Relaxed structures from a DFT study of Sc on Ir's site at the intrinsic stacking fault on (111) in Ir (Fm-3m)

They can include metastable forms and reference structures, such as a clean host or a free molecule. Learned potentials proposed many of the starting structures, and made any amorphous part.

A guest at one site (Ir131Sc), relaxed in r2SCAN:
132
Lattice="8.1569 -4.7094 0 0 9.4187 0 0 0 24.4309" pbc="T T T"
Ir 5.437 -3.139 2.212
Ir 1.359 -0.785 2.213
Ir 4.081 -0.786 2.215
Ir 6.796 -0.784 2.212
Ir 0 1.57 2.213
Ir 2.719 1.57 2.213
Ir 5.439 1.571 2.212
Ir 1.359 3.928 2.215
Ir 4.08 3.925 2.212
Ir 6.795 3.923 2.215
Ir 0 6.278 2.212
Ir 2.719 6.278 2.212
Ir 6.799 -3.925 4.429
Ir 2.719 -1.568 4.429
Ir 5.439 -1.57 4.436
Ir 1.359 0.785 4.44
Ir 4.077 0.784 4.429
Ir 6.797 0.785 4.432
Ir 0.002 3.138 4.429
Ir 2.717 3.138 4.429
Ir 5.437 3.139 4.436
Ir 1.359 5.496 4.436
Ir 4.078 5.494 4.432
Ir 0 7.851 4.429
Ir 6.78 -2.345 6.632
Ir 4.096 2.365 6.632
Ir 1.359 7.044 6.632
Ir 0.002 0.001 6.662
Ir 2.717 0.001 6.662
Ir 5.434 0.004 6.658
Ir 8.155 -0.005 6.658
Ir 1.359 2.353 6.662
Ir 6.802 2.356 6.658
Ir 2.72 4.704 6.658
Ir 5.441 4.713 6.658
Ir 4.073 7.065 6.658
Ir 5.44 -3.137 8.871
Ir 8.152 -3.137 8.872
Ir 4.065 -0.777 8.882
Ir 6.796 -0.788 8.871
Ir 2.724 1.572 8.872
Ir 5.436 1.573 8.871
Ir 1.359 3.909 8.882
Ir 4.08 3.921 8.871
Ir 6.811 3.932 8.882
Ir 0.003 6.28 8.871
Ir 2.716 6.28 8.871
Ir 1.359 8.629 8.872
Ir 5.437 -1.569 11.087
Ir 8.15 -1.551 11.089
Sc 1.359 0.785 11.136
Ir 4.098 0.781 11.089
Ir 6.797 0.785 11.087
Ir 5.438 3.14 11.087
Ir 8.144 3.125 11.089
Ir 2.726 3.158 11.089
Ir 1.359 5.494 11.087
Ir 4.078 5.494 11.087
Ir 6.778 5.491 11.089
Ir 2.732 7.834 11.089
Ir 8.123 -3.12 13.336
Ir 4.067 -0.779 13.329
Ir 6.801 -0.781 13.336
Ir 2.753 1.589 13.336
Ir 5.44 1.565 13.336
Ir 8.152 1.57 13.336
Ir 1.359 3.912 13.329
Ir 4.075 3.929 13.336
Ir 6.808 3.931 13.329
Ir 2.724 6.28 13.336
Ir 5.436 6.274 13.336
Ir 1.359 8.595 13.336
Ir 5.439 -1.571 15.549
Ir 1.359 0.785 15.529
Ir 5.436 3.139 15.549
Ir 1.359 5.496 15.549
Ir 2.725 -1.568 15.555
Ir 4.08 0.779 15.555
Ir 6.797 0.785 15.552
Ir 0.005 3.144 15.555
Ir 2.714 3.144 15.555
Ir 8.151 3.141 15.555
Ir 4.078 5.494 15.552
Ir 6.796 5.488 15.555
Ir 4.08 -2.355 17.766
Ir 6.797 -2.354 17.766
Ir 0.002 0.001 17.76
Ir 2.717 0.001 17.76
Ir 5.439 -0.001 17.766
Ir 1.359 2.353 17.76
Ir 4.079 2.355 17.766
Ir 6.796 2.355 17.766
Ir 0.001 4.711 17.766
Ir 2.718 4.711 17.766
Ir 5.437 4.708 17.766
Ir 1.359 7.064 17.766
Ir 5.438 -3.139 19.987
Ir 1.359 -0.784 19.988
Ir 4.078 -0.785 19.987
Ir 6.797 -0.785 19.987
Ir 0.001 1.569 19.988
Ir 2.718 1.569 19.988
Ir 5.438 1.57 19.987
Ir 1.359 3.924 19.987
Ir 4.079 3.924 19.987
Ir 6.798 3.925 19.987
Ir 0 6.279 19.987
Ir 2.719 6.279 19.987
Ir 6.797 -3.925 22.206
Ir 2.719 -1.57 22.206
Ir 5.437 -1.569 22.207
Ir 1.359 0.785 22.205
Ir 4.078 0.785 22.206
Ir 6.797 0.785 22.205
Ir 0 3.14 22.206
Ir 2.719 3.14 22.206
Ir 5.439 3.14 22.207
Ir 1.359 5.493 22.207
Ir 4.078 5.494 22.205
Ir 0 7.849 22.206
Ir 4.078 -2.355 24.426
Ir 6.797 -2.355 24.425
Ir 0.002 0.001 24.424
Ir 2.717 0.001 24.424
Ir 5.438 0 24.426
Ir 1.359 2.353 24.424
Ir 4.078 2.355 24.425
Ir 6.797 2.355 24.426
Ir 0 4.709 24.426
Ir 2.719 4.709 24.426
Ir 5.438 4.709 24.426
Ir 1.359 7.064 24.425

A guest at one site (Ir131Sc), relaxed in r2SCAN:
132
Lattice="8.1569 -4.7094 0 0 9.4187 0 0 0 24.4309" pbc="T T T"
Ir 5.438 -3.14 2.212
Ir 1.359 -0.784 2.208
Ir 4.079 -0.784 2.208
Ir 6.799 -0.786 2.215
Ir 0 1.569 2.208
Ir 2.719 1.57 2.217
Ir 5.438 1.569 2.208
Ir 1.36 3.925 2.208
Ir 4.078 3.925 2.208
Ir 6.796 3.924 2.215
Ir 0 6.279 2.212
Ir 2.719 6.281 2.215
Ir 6.801 -3.921 4.434
Ir 5.434 -1.568 4.434
Ir 8.144 -1.562 4.409
Ir 1.361 0.786 4.433
Ir 4.077 0.786 4.433
Ir 6.794 0.788 4.434
Ir 2.719 3.138 4.433
Ir 5.451 3.147 4.409
Ir 1.358 5.49 4.434
Ir 4.079 5.49 4.434
Ir 2.719 7.834 4.409
Ir 0.004 7.85 4.434
Ir 2.719 -0.012 6.64
Ir 1.349 2.361 6.64
Ir 4.089 2.361 6.64
Ir 6.796 -2.352 6.657
Ir 0.009 0.005 6.668
Ir 5.429 0.005 6.668
Ir 8.154 0 6.657
Ir 6.798 2.357 6.657
Ir 2.719 4.699 6.668
Ir 5.441 4.709 6.657
Ir 1.361 7.062 6.657
Ir 4.077 7.062 6.657
Ir 5.438 -3.14 8.872
Ir 8.152 -3.137 8.876
Ir 4.079 -0.79 8.876
Ir 6.797 -0.785 8.875
Sc 2.719 1.57 8.904
Ir 5.443 1.572 8.876
Ir 1.355 3.928 8.876
Ir 4.083 3.928 8.876
Ir 6.797 3.924 8.875
Ir 0 6.279 8.872
Ir 2.719 6.279 8.875
Ir 1.359 8.628 8.876
Ir 6.795 -3.922 11.088
Ir 2.719 -1.557 11.084
Ir 5.437 -1.573 11.088
Ir 1.334 0.77 11.109
Ir 4.104 0.77 11.109
Ir 6.799 0.787 11.088
Ir 0.011 3.133 11.084
Ir 5.427 3.133 11.084
Ir 2.719 3.169 11.109
Ir 1.356 5.495 11.088
Ir 4.082 5.495 11.088
Ir 0.001 7.846 11.088
Ir 5.438 -3.14 13.337
Ir 8.15 -3.135 13.344
Ir 4.078 -0.793 13.344
Ir 6.796 -0.784 13.336
Ir 2.719 1.57 13.317
Ir 5.445 1.575 13.344
Ir 1.352 3.928 13.344
Ir 4.086 3.928 13.344
Ir 6.798 3.925 13.336
Ir 0 6.279 13.337
Ir 2.719 6.278 13.336
Ir 1.36 8.625 13.344
Ir 6.798 -3.923 15.549
Ir 5.436 -1.569 15.549
Ir 1.362 0.786 15.548
Ir 4.076 0.786 15.548
Ir 6.796 0.786 15.549
Ir 2.719 3.137 15.548
Ir 1.359 5.493 15.549
Ir 4.079 5.493 15.549
Ir 0.001 7.849 15.549
Ir 8.155 -1.569 15.558
Ir 5.439 3.14 15.558
Ir 2.719 7.847 15.558
Ir 4.079 -2.354 17.764
Ir 6.798 -2.355 17.764
Ir 0 0 17.762
Ir 2.719 0.001 17.764
Ir 5.438 0 17.762
Ir 1.36 2.354 17.764
Ir 4.077 2.354 17.764
Ir 6.797 2.354 17.764
Ir 0.001 4.709 17.764
Ir 2.719 4.709 17.762
Ir 5.437 4.709 17.764
Ir 1.359 7.065 17.764
Ir 5.438 -3.14 19.985
Ir 1.36 -0.785 19.987
Ir 4.078 -0.785 19.987
Ir 6.797 -0.784 19.988
Ir 0 1.57 19.987
Ir 2.719 1.57 19.987
Ir 5.438 1.57 19.987
Ir 1.359 3.924 19.987
Ir 4.079 3.924 19.987
Ir 6.798 3.925 19.988
Ir 0 6.279 19.985
Ir 2.719 6.278 19.988
Ir 6.798 -3.924 22.206
Ir 2.719 -1.57 22.205
Ir 5.438 -1.57 22.206
Ir 1.36 0.785 22.202
Ir 4.077 0.785 22.202
Ir 6.797 0.785 22.206
Ir 0 3.14 22.205
Ir 2.719 3.138 22.202
Ir 5.438 3.14 22.205
Ir 1.359 5.494 22.206
Ir 4.078 5.494 22.206
Ir 0 7.849 22.206
Ir 6.796 -2.354 24.423
Ir -0.001 0 24.425
Ir 2.719 0.001 24.423
Ir 5.439 0 24.425
Ir 8.156 0 24.423
Ir 1.36 2.354 24.423
Ir 4.078 2.354 24.423
Ir 6.798 2.355 24.423
Ir 2.719 4.71 24.425
Ir 5.439 4.71 24.423
Ir 1.36 7.063 24.423
Ir 4.078 7.063 24.423

A guest at one site (Ir131Sc), relaxed in r2SCAN:
132
Lattice="8.1569 -4.7094 0 0 9.4187 0 0 0 24.4309" pbc="T T T"
Ir 5.424 -3.131 2.187
Ir 1.358 -0.784 2.211
Ir 4.075 -0.781 2.214
Ir 6.795 -0.79 2.214
Ir 0 1.569 2.211
Ir 2.733 1.578 2.187
Ir 5.443 1.571 2.214
Ir 1.361 3.92 2.214
Ir 4.082 3.929 2.214
Ir 6.798 3.925 2.211
Ir 0 6.263 2.187
Ir 2.714 6.28 2.214
Ir 6.787 -3.919 4.413
Ir 2.711 -1.565 4.442
Ir 5.435 -1.571 4.432
Ir 1.37 0.791 4.413
Ir 4.079 0.788 4.432
Ir 6.8 0.783 4.432
Ir 0 3.13 4.442
Ir 2.721 3.138 4.432
Ir 5.446 3.144 4.442
Ir 1.357 5.493 4.432
Ir 4.078 5.497 4.432
Ir 0 7.837 4.413
Sc 0 0 6.649
Ir 4.077 -2.354 6.659
Ir 6.792 -2.348 6.659
Ir 2.728 0.001 6.659
Ir 5.438 0 6.659
Ir 6.794 2.347 6.659
Ir 1.364 2.362 6.659
Ir 4.079 2.355 6.659
Ir 0 4.708 6.659
Ir 2.719 4.709 6.659
Ir 5.429 4.71 6.659
Ir 1.363 7.056 6.659
Ir 5.446 -3.144 8.865
Ir 1.363 -0.787 8.895
Ir 4.078 -0.788 8.876
Ir 6.8 -0.784 8.876
Ir 0 1.574 8.895
Ir 2.711 1.565 8.865
Ir 5.436 1.572 8.876
Ir 1.357 3.925 8.876
Ir 4.079 3.922 8.876
Ir 6.794 3.922 8.895
Ir 0 6.288 8.865
Ir 2.721 6.281 8.876
Ir 6.794 -3.923 11.095
Ir 2.733 -1.578 11.12
Ir 5.443 -1.57 11.087
Ir 1.362 0.787 11.095
Ir 4.076 0.78 11.087
Ir 6.795 0.789 11.087
Ir 2.714 3.14 11.087
Ir 5.424 3.132 11.12
Ir 0 3.156 11.12
Ir 1.362 5.499 11.087
Ir 4.081 5.49 11.087
Ir 0 7.845 11.095
Ir 5.436 -3.138 13.34
Ir 1.362 -0.786 13.336
Ir 4.078 -0.784 13.339
Ir 6.797 -0.786 13.339
Ir 0 1.572 13.336
Ir 2.721 1.571 13.34
Ir 5.439 1.57 13.339
Ir 1.36 3.924 13.339
Ir 4.079 3.925 13.339
Ir 6.795 3.923 13.336
Ir 0 6.277 13.34
Ir 2.718 6.279 13.339
Ir 6.799 -3.925 15.548
Ir 5.439 -1.57 15.549
Ir 1.358 0.784 15.548
Ir 4.078 0.784 15.549
Ir 6.797 0.786 15.549
Ir 2.718 3.14 15.549
Ir 1.36 5.495 15.549
Ir 4.079 5.493 15.549
Ir 0 7.851 15.548
Ir 2.72 -1.57 15.552
Ir 0 3.141 15.552
Ir 5.437 3.139 15.552
Ir 4.078 -2.354 17.765
Ir 6.797 -2.355 17.763
Ir 0 0 17.761
Ir 2.719 0 17.763
Ir 5.438 0 17.761
Ir 1.36 2.354 17.763
Ir 4.079 2.355 17.765
Ir 6.798 2.355 17.763
Ir 0 4.709 17.765
Ir 2.719 4.709 17.761
Ir 5.438 4.71 17.763
Ir 1.359 7.064 17.763
Ir 5.438 -3.14 19.985
Ir 1.359 -0.784 19.983
Ir 4.079 -0.785 19.986
Ir 6.797 -0.785 19.986
Ir 0 1.569 19.983
Ir 2.719 1.57 19.985
Ir 5.438 1.569 19.986
Ir 1.36 3.925 19.986
Ir 4.078 3.925 19.986
Ir 6.798 3.925 19.983
Ir 0 6.279 19.985
Ir 2.719 6.279 19.986
Ir 6.798 -3.925 22.203
Ir 2.72 -1.57 22.205
Ir 5.436 -1.569 22.203
Ir 1.358 0.784 22.203
Ir 4.08 0.786 22.203
Ir 6.798 0.783 22.203
Ir 0 3.141 22.205
Ir 2.72 3.14 22.203
Ir 5.437 3.139 22.205
Ir 1.359 5.493 22.203
Ir 4.077 5.495 22.203
Ir 0 7.85 22.203
Ir 4.079 -2.355 24.426
Ir 6.798 -2.355 24.418
Ir 0 0 24.427
Ir 2.718 -0.001 24.418
Ir 5.438 0 24.422
Ir 1.359 2.355 24.418
Ir 4.078 2.354 24.426
Ir 6.797 2.356 24.418
Ir 0 4.71 24.426
Ir 2.719 4.709 24.422
Ir 5.438 4.709 24.418
Ir 1.36 7.065 24.418

A guest at one site (Ir131Sc), relaxed in r2SCAN:
132
Lattice="8.1569 -4.7094 0 0 9.4187 0 0 0 24.4309" pbc="T T T"
Ir 0.009 0.005 0.003
Ir 5.429 0.005 0.003
Ir 2.719 4.699 0.003
Ir 5.438 -3.14 2.215
Ir 8.148 -3.139 2.215
Ir 4.083 -0.793 2.215
Ir 6.798 -0.785 2.216
Sc 2.719 1.57 2.216
Ir 5.447 1.57 2.215
Ir 1.355 3.932 2.215
Ir 4.083 3.932 2.215
Ir 6.797 3.924 2.216
Ir 0 6.279 2.215
Ir 2.719 6.279 2.216
Ir 1.355 8.626 2.215
Ir 2.719 -1.559 4.427
Ir 5.44 -1.569 4.438
Ir 6.798 0.783 4.438
Ir 0.009 3.134 4.427
Ir 5.429 3.134 4.427
Ir 8.154 3.14 4.438
Ir 1.361 5.496 4.438
Ir 4.077 5.496 4.438
Ir 6.797 5.492 4.438
Ir 1.349 0.779 4.455
Ir 4.088 0.779 4.455
Ir 2.719 3.151 4.455
Ir 6.801 -2.359 6.66
Ir 4.08 -2.349 6.66
Ir 2.719 0.001 6.662
Ir 5.452 -0.008 6.688
Ir 1.36 2.354 6.662
Ir 4.078 2.354 6.662
Ir 6.794 2.351 6.66
Ir 0.005 4.708 6.66
Ir 2.719 4.726 6.688
Ir 5.432 4.708 6.66
Ir 8.143 4.701 6.688
Ir 1.358 7.069 6.66
Ir 5.438 -3.14 8.877
Ir 1.361 -0.785 8.882
Ir 4.077 -0.785 8.882
Ir 6.798 -0.785 8.875
Ir 0.001 1.571 8.882
Ir 2.719 1.57 8.871
Ir 5.437 1.571 8.882
Ir 1.359 3.923 8.882
Ir 4.079 3.923 8.882
Ir 6.797 3.924 8.875
Ir 0 6.279 8.877
Ir 2.719 6.279 8.875
Ir 2.719 -1.57 11.088
Ir 5.439 -1.57 11.091
Ir 1.361 0.786 11.09
Ir 4.077 0.786 11.09
Ir 6.799 0.784 11.091
Ir -0.001 3.14 11.088
Ir 2.719 3.138 11.09
Ir 5.438 3.14 11.088
Ir 8.155 3.139 11.091
Ir 1.36 5.496 11.091
Ir 4.078 5.496 11.091
Ir 6.796 5.493 11.091
Ir 5.438 -3.14 13.332
Ir 1.359 -0.785 13.334
Ir 4.079 -0.785 13.334
Ir 6.797 -0.784 13.336
Ir -0.001 1.569 13.334
Ir 2.719 1.57 13.332
Ir 5.439 1.569 13.334
Ir 1.36 3.925 13.334
Ir 4.078 3.925 13.334
Ir 6.798 3.925 13.336
Ir 0 6.279 13.332
Ir 2.719 6.278 13.336
Ir 6.797 -3.925 15.548
Ir 2.719 -1.571 15.546
Ir 5.438 -1.57 15.548
Ir 1.361 0.786 15.544
Ir 4.077 0.786 15.544
Ir 6.798 0.785 15.548
Ir -0.001 3.14 15.546
Ir 2.719 3.138 15.544
Ir 5.439 3.14 15.546
Ir 1.36 5.495 15.548
Ir 4.078 5.495 15.548
Ir 0 7.849 15.548
Ir 6.797 -2.354 17.758
Ir -0.001 0 17.762
Ir 2.719 0.001 17.759
Ir 5.439 0 17.762
Ir 8.156 0 17.758
Ir 1.36 2.354 17.759
Ir 4.078 2.354 17.759
Ir 6.798 2.356 17.758
Ir 2.719 4.71 17.762
Ir 5.439 4.709 17.758
Ir 1.36 7.063 17.758
Ir 4.078 7.063 17.758
Ir 5.438 -3.14 19.982
Ir 1.359 -0.784 19.978
Ir 4.079 -0.784 19.978
Ir 6.798 -0.785 19.986
Ir 0 1.569 19.978
Ir 2.719 1.57 19.989
Ir 5.438 1.569 19.978
Ir 1.36 3.925 19.978
Ir 4.078 3.925 19.978
Ir 6.797 3.924 19.986
Ir 0 6.279 19.982
Ir 2.719 6.279 19.986
Ir 6.801 -3.921 22.205
Ir 5.432 -1.568 22.205
Ir 8.143 -1.562 22.178
Ir 1.361 0.786 22.203
Ir 4.077 0.786 22.203
Ir 6.793 0.789 22.205
Ir 2.719 3.138 22.203
Ir 5.452 3.148 22.178
Ir 1.358 5.489 22.205
Ir 4.08 5.489 22.205
Ir 2.719 7.832 22.178
Ir 0.005 7.85 22.205
Ir 6.797 -2.352 24.423
Ir 2.719 -0.011 24.407
Ir 8.155 -0.001 24.423
Ir 1.35 2.36 24.407
Ir 4.088 2.36 24.407
Ir 6.798 2.357 24.423
Ir 5.44 4.708 24.423
Ir 1.361 7.063 24.423
Ir 4.077 7.063 24.423

A guest at one site (Ir131Sc), relaxed in r2SCAN:
132
Lattice="8.1569 -4.7094 0 0 9.4187 0 0 0 24.4309" pbc="T T T"
Ir 5.447 -3.145 2.207
Ir 1.368 -0.79 2.235
Ir 4.078 -0.788 2.218
Ir 6.8 -0.783 2.218
Ir 0 1.58 2.235
Ir 2.71 1.565 2.207
Ir 5.435 1.571 2.218
Ir 1.357 3.926 2.218
Ir 4.078 3.921 2.218
Ir 6.789 3.919 2.235
Ir 0 6.289 2.207
Ir 2.722 6.281 2.218
Ir 6.798 -3.925 4.438
Ir 5.443 -1.571 4.436
Ir 1.359 0.784 4.438
Ir 4.075 0.781 4.436
Ir 6.796 0.79 4.436
Ir 2.714 3.138 4.436
Ir 1.361 5.5 4.436
Ir 4.082 5.49 4.436
Ir 0 7.85 4.438
Ir 2.734 -1.579 4.463
Ir 5.423 3.131 4.463
Ir 0 3.157 4.463
Ir 4.077 -2.354 6.659
Ir 6.797 -2.355 6.667
Ir 0 0 6.657
Ir 2.719 0 6.667
Ir 5.438 0 6.663
Ir 1.36 2.354 6.667
Ir 4.08 2.356 6.659
Ir 6.798 2.355 6.667
Ir 0 4.707 6.659
Ir 2.719 4.709 6.663
Ir 5.438 4.71 6.667
Ir 1.359 7.064 6.667
Ir 5.436 -3.139 8.874
Ir 1.359 -0.784 8.876
Ir 4.08 -0.786 8.878
Ir 6.798 -0.783 8.878
Ir 0 1.569 8.876
Ir 2.72 1.571 8.874
Ir 5.436 1.569 8.878
Ir 1.359 3.926 8.878
Ir 4.077 3.923 8.878
Ir 6.798 3.925 8.876
Ir 0 6.278 8.874
Ir 2.72 6.279 8.878
Ir 6.798 -3.925 11.09
Ir 2.718 -1.569 11.089
Ir 5.438 -1.57 11.088
Ir 1.359 0.784 11.09
Ir 4.078 0.785 11.088
Ir 6.797 0.785 11.088
Ir 0 3.138 11.089
Ir 2.719 3.14 11.088
Ir 5.439 3.14 11.089
Ir 1.36 5.494 11.088
Ir 4.079 5.494 11.088
Ir 0 7.85 11.09
Ir 5.439 -3.14 13.333
Ir 1.359 -0.784 13.331
Ir 4.078 -0.785 13.333
Ir 6.797 -0.785 13.333
Ir 0 1.569 13.331
Ir 2.718 1.569 13.333
Ir 5.438 1.57 13.333
Ir 1.36 3.924 13.333
Ir 4.079 3.925 13.333
Ir 6.798 3.925 13.331
Ir 0 6.28 13.333
Ir 2.719 6.279 13.333
Ir 6.798 -3.925 15.545
Ir 2.72 -1.571 15.547
Ir 5.436 -1.569 15.544
Ir 1.359 0.784 15.545
Ir 4.08 0.786 15.544
Ir 6.798 0.783 15.544
Ir 0 3.141 15.547
Ir 2.72 3.14 15.544
Ir 5.436 3.139 15.547
Ir 1.359 5.493 15.544
Ir 4.077 5.495 15.544
Ir 0 7.85 15.545
Ir 4.08 -2.356 17.762
Ir 6.798 -2.355 17.754
Ir 0 0 17.764
Ir 2.719 0 17.754
Ir 5.438 0 17.759
Ir 1.359 2.355 17.754
Ir 4.077 2.354 17.762
Ir 6.797 2.355 17.754
Ir 0 4.711 17.762
Ir 2.719 4.709 17.759
Ir 5.438 4.709 17.754
Ir 1.36 7.064 17.754
Ir 5.423 -3.131 19.958
Ir 1.359 -0.784 19.983
Ir 4.075 -0.781 19.985
Ir 6.796 -0.79 19.985
Ir 0 1.569 19.983
Ir 2.734 1.579 19.958
Ir 5.443 1.571 19.985
Ir 1.361 3.919 19.985
Ir 4.082 3.928 19.985
Ir 6.798 3.925 19.983
Ir 0 6.262 19.958
Ir 2.714 6.28 19.985
Ir 6.789 -3.919 22.186
Ir 2.71 -1.565 22.214
Ir 5.435 -1.571 22.203
Ir 1.368 0.79 22.186
Ir 4.078 0.788 22.203
Ir 6.8 0.783 22.203
Ir 0 3.129 22.214
Ir 2.722 3.138 22.203
Ir 5.447 3.145 22.214
Ir 1.357 5.493 22.203
Ir 4.078 5.497 22.203
Ir 0 7.839 22.186
Ir 4.078 -2.355 24.426
Ir 6.793 -2.347 24.426
Sc 0 0 24.426
Ir 2.728 0 24.426
Ir 5.438 0 24.426
Ir 6.793 2.347 24.426
Ir 1.364 2.362 24.426
Ir 4.078 2.355 24.426
Ir 0 4.709 24.426
Ir 2.719 4.709 24.426
Ir 5.429 4.709 24.426
Ir 1.364 7.056 24.426
